Relaxed structures: Fm-3m BaO(100) on P-43m Cu3TaSe4(100)

4 cells of BaO(100) on 2 of Cu3TaSe4(100), with [01-1] along [011]; the film is strained by +1.9% and +1.9% in the plane and −0.9% along its normal. The learned potential PET-MAD placed the film on the substrate, for up to three pairs of terminations. DFT then relaxed up to 6 Å on each side of the interface, with the rest of the substrate held and the rest of the film rigid, and the same atoms of each slab alone.

The interface (28 Ba, 24 Cu, 28 O, 32 Se and 8 Ta atoms), relaxed in r2SCAN+rVV10:
120
Lattice="5.6194 5.6194 0 -5.6194 5.6194 0 0 0 53.76" pbc="T T F"
Cu 2.8 2.812 6.777
Se 1.371 1.375 7.906
Se -1.388 4.231 7.869
Se 4.24 4.24 7.904
Se 1.387 7.006 7.865
Ta 2.807 8.429 9.202
Cu -0.005 2.867 9.303
Cu -2.756 5.614 9.299
Cu 2.743 5.622 9.3
Cu 0 8.363 9.3
Ta 2.806 2.809 9.352
Se 1.39 4.224 10.741
Se -1.399 7.009 10.738
Se 4.202 7.028 10.662
Se 1.407 9.823 10.665
Cu -2.81 2.81 12.099
Cu 2.81 2.81 12.099
Se 1.397 1.397 13.497
Se -1.397 4.222 13.497
Se 4.222 4.222 13.497
Se 1.397 7.017 13.497
Ta -2.81 2.81 14.909
Cu 0 2.81 14.909
Ta 2.81 2.81 14.909
Cu -2.81 5.619 14.909
Cu 2.81 5.619 14.909
Cu 0 8.429 14.909
Se -1.397 1.397 16.322
Se -4.222 4.222 16.322
Se 1.397 4.222 16.322
Se -1.397 7.017 16.322
Cu -2.81 2.81 17.719
Cu 2.81 2.81 17.719
Se 1.397 1.397 19.116
Se -1.397 4.222 19.116
Se 4.222 4.222 19.116
Se 1.397 7.017 19.116
Ta -2.81 2.81 20.529
Cu 0 2.81 20.529
Ta 2.81 2.81 20.529
Cu -2.81 5.619 20.529
Cu 2.81 5.619 20.529
Cu 0 8.429 20.529
Se -1.397 1.397 21.941
Se -4.222 4.222 21.941
Se 1.397 4.222 21.941
Se -1.397 7.017 21.941
Cu -2.809 2.811 23.313
Cu 2.807 2.808 23.354
Se -1.396 4.223 24.698
Se 1.395 7.016 24.694
Se 4.212 4.214 24.751
Se -4.217 7.02 24.753
Cu 0.002 2.843 26.121
Cu -2.773 5.622 26.12
Cu 2.766 5.612 26.117
Cu -0.007 8.388 26.117
Ta 2.808 8.428 26.103
Ta 2.808 2.808 26.194
Se 1.383 4.229 27.543
Se -1.388 7.004 27.543
Se 4.211 7.015 27.534
Se 1.397 9.832 27.534
Cu 2.773 8.393 28.832
Ba 0.071 2.792 30.654
Ba 2.792 5.477 30.652
Ba -2.802 5.687 30.654
Ba -0.143 8.435 30.65
O 2.733 8.355 30.667
O 5.459 5.469 30.842
O -0.162 5.445 30.862
O -2.864 8.371 30.901
O -0.049 2.756 33.309
O -2.858 5.569 33.306
O 2.761 5.602 33.303
O -0.016 8.383 33.301
Ba 2.776 8.395 33.349
Ba 2.777 2.777 33.44
Ba -0.032 5.586 33.379
Ba 5.589 5.589 33.374
Ba -0.043 2.765 36.119
Ba -2.853 5.575 36.119
O -0.043 5.575 36.119
Ba 2.766 5.575 36.119
O -2.853 8.384 36.119
Ba -0.044 8.384 36.119
O 2.766 8.384 36.119
O -0.044 11.194 36.119
O -0.043 2.765 38.851
O -2.853 5.575 38.851
Ba -0.043 5.575 38.851
O 2.766 5.575 38.851
Ba -2.853 8.384 38.851
O -0.044 8.384 38.851
Ba 2.766 8.384 38.851
Ba -0.044 11.194 38.851
Ba -0.043 2.765 41.583
Ba -2.853 5.575 41.583
O -0.043 5.575 41.583
Ba 2.766 5.575 41.583
O -2.853 8.384 41.583
Ba -0.044 8.384 41.583
O 2.766 8.384 41.583
O -0.044 11.194 41.583
Ba 2.769 2.768 44.331
Ba -0.04 5.578 44.331
Ba 5.579 5.578 44.331
Ba 2.769 8.388 44.331
O -0.059 2.761 44.387
O -2.868 5.571 44.387
O 2.751 5.571 44.387
O -0.058 8.38 44.387
O -0.049 5.556 46.897
O -2.859 8.365 46.897
O 2.76 8.365 46.897
O -0.049 11.175 46.897
Ba -0.046 2.762 47.018
Ba -2.855 5.572 47.018
Ba 2.764 5.572 47.018
Ba -0.046 8.382 47.018

The strained slab of Fm-3m BaO(100) alone (28 Ba and 28 O atoms), relaxed in r2SCAN+rVV10:
56
Lattice="5.6194 5.6194 0 -5.6194 5.6194 0 0 0 30.24" pbc="T T F"
Ba -0.041 2.76 6.962
Ba -2.85 5.569 6.963
Ba 2.769 5.567 6.963
Ba -0.039 8.38 6.962
O 2.724 2.726 7.084
O -0.086 5.532 7.084
O 5.534 5.533 7.084
O 2.722 8.344 7.085
O -0.04 2.76 9.574
O -2.85 5.571 9.573
Ba -0.044 5.574 9.646
O 2.769 5.57 9.574
Ba -2.854 8.383 9.647
O -0.04 8.38 9.574
Ba 2.766 8.383 9.646
Ba -0.044 11.193 9.646
Ba -0.039 2.767 12.394
Ba -2.849 5.577 12.394
O -0.039 5.577 12.394
Ba 2.771 5.577 12.394
O -2.849 8.386 12.394
Ba -0.039 8.386 12.394
O 2.771 8.386 12.394
O -0.039 11.196 12.394
O -0.039 2.767 15.126
O -2.849 5.577 15.126
Ba -0.039 5.577 15.126
O 2.771 5.577 15.126
Ba -2.849 8.386 15.126
O -0.039 8.386 15.126
Ba 2.771 8.386 15.126
Ba -0.039 11.196 15.126
Ba -0.039 2.767 17.858
Ba -2.849 5.577 17.858
O -0.039 5.577 17.858
Ba 2.771 5.577 17.858
O -2.849 8.386 17.858
Ba -0.039 8.386 17.858
O 2.771 8.386 17.858
O -0.039 11.196 17.858
Ba -0.036 5.58 20.606
Ba -2.846 8.39 20.606
Ba 2.774 8.39 20.606
Ba -0.036 11.2 20.606
O -0.054 2.763 20.662
O -2.864 5.573 20.662
O 2.756 5.573 20.662
O -0.054 8.382 20.662
O -0.045 5.558 23.172
O -2.855 8.367 23.172
O 2.765 8.367 23.172
O -0.045 11.177 23.172
Ba -0.041 2.764 23.294
Ba -2.851 5.574 23.294
Ba 2.768 5.574 23.294
Ba -0.041 8.383 23.294
